Relaxed structures from a DFT study of the reaction SiH4* + Cl* → SiH3* + HCl* on Si-terminated C54-TiSi2(111) precovered with 7.3 Cl per nm²

They can include metastable forms and reference structures, such as a clean host or a free molecule. Learned potentials proposed many of the starting structures, and made any amorphous part.

A slab (Cl10Si48Ti24), relaxed in rev-vdW-DF2 with the first 30 atoms held:
82
Lattice="11.8869 0 0 -3.2621 11.4608 0 0 0 25" pbc="T T F"
Si 0.07 2.651 6
Si 6.014 2.651 6
Si 2.945 6.471 6
Si 8.889 6.471 6
Si -0.123 10.292 6
Si 5.82 10.292 6
Si 3.042 1.896 6.934
Si 8.986 1.896 6.934
Si -0.026 5.716 6.934
Si 5.917 5.716 6.934
Si 2.849 9.536 6.934
Si 8.792 9.536 6.934
Ti 5.072 0.384 7.256
Ti 11.016 0.384 7.256
Ti 2.004 4.204 7.256
Ti 7.947 4.204 7.256
Ti -1.065 8.024 7.256
Ti 4.879 8.024 7.256
Ti -0.968 3.448 8.19
Ti 4.975 3.448 8.19
Ti 1.907 7.269 8.19
Ti 7.85 7.269 8.19
Ti -1.162 11.089 8.19
Ti 4.782 11.089 8.19
Si 1.062 1.936 8.512
Si 7.005 1.936 8.512
Si 3.937 5.757 8.512
Si 9.88 5.757 8.512
Si 0.868 9.577 8.512
Si 6.812 9.577 8.512
Si 9.921 1.224 9.427
Si 6.85 5.036 9.45
Si 3.811 8.842 9.447
Si 3.971 1.192 9.468
Si 0.922 5.05 9.465
Si -2.13 8.833 9.478
Si 2.902 3.482 9.66
Si 8.855 3.49 9.744
Si 5.799 7.266 9.709
Si 2.731 11.089 9.707
Si 8.628 11.096 9.724
Si -0.099 7.292 9.802
Si -0.035 2.695 10.539
Si 2.837 6.481 10.488
Si 5.941 2.686 10.59
Si 8.835 6.574 10.617
Si -0.261 10.284 10.591
Si 5.676 10.371 10.552
Ti 7.672 8.83 11.016
Ti 7.984 1.201 11.12
Ti 1.838 8.843 11.129
Ti 1.973 1.139 11.198
Ti -1.017 5.002 11.193
Ti 4.93 4.999 11.192
Ti 4.873 0.332 11.88
Si 3.885 2.744 11.918
Ti 1.891 4.268 11.85
Ti 4.822 8.069 11.879
Ti 10.902 0.36 12.005
Ti -1.205 8.028 11.955
Ti 7.737 4.088 12.063
Si 6.904 6.604 12.128
Si 9.923 2.687 12.162
Si -2.299 10.251 12.193
Si 3.714 10.381 12.212
Si 3.031 6.495 12.795
Si 0.586 6.335 12.876
Si 0.28 2.587 13.036
Si 9.315 5.79 13.108
Si 5.95 10.145 13.089
Si 6.475 1.702 13.244
Si 0.394 9.516 13.257
Cl 3.07 0.372 13.542
Cl 5.8 4.128 13.597
Cl 9.417 7.597 14.248
Cl 8.71 10.941 14.187
Cl 8.971 4.347 14.694
Cl 0.474 6.093 14.981
Cl 0.711 2.679 15.094
Cl 5.823 9.546 15.121
Cl 7.022 1.457 15.238
Cl 1.155 9.442 15.196
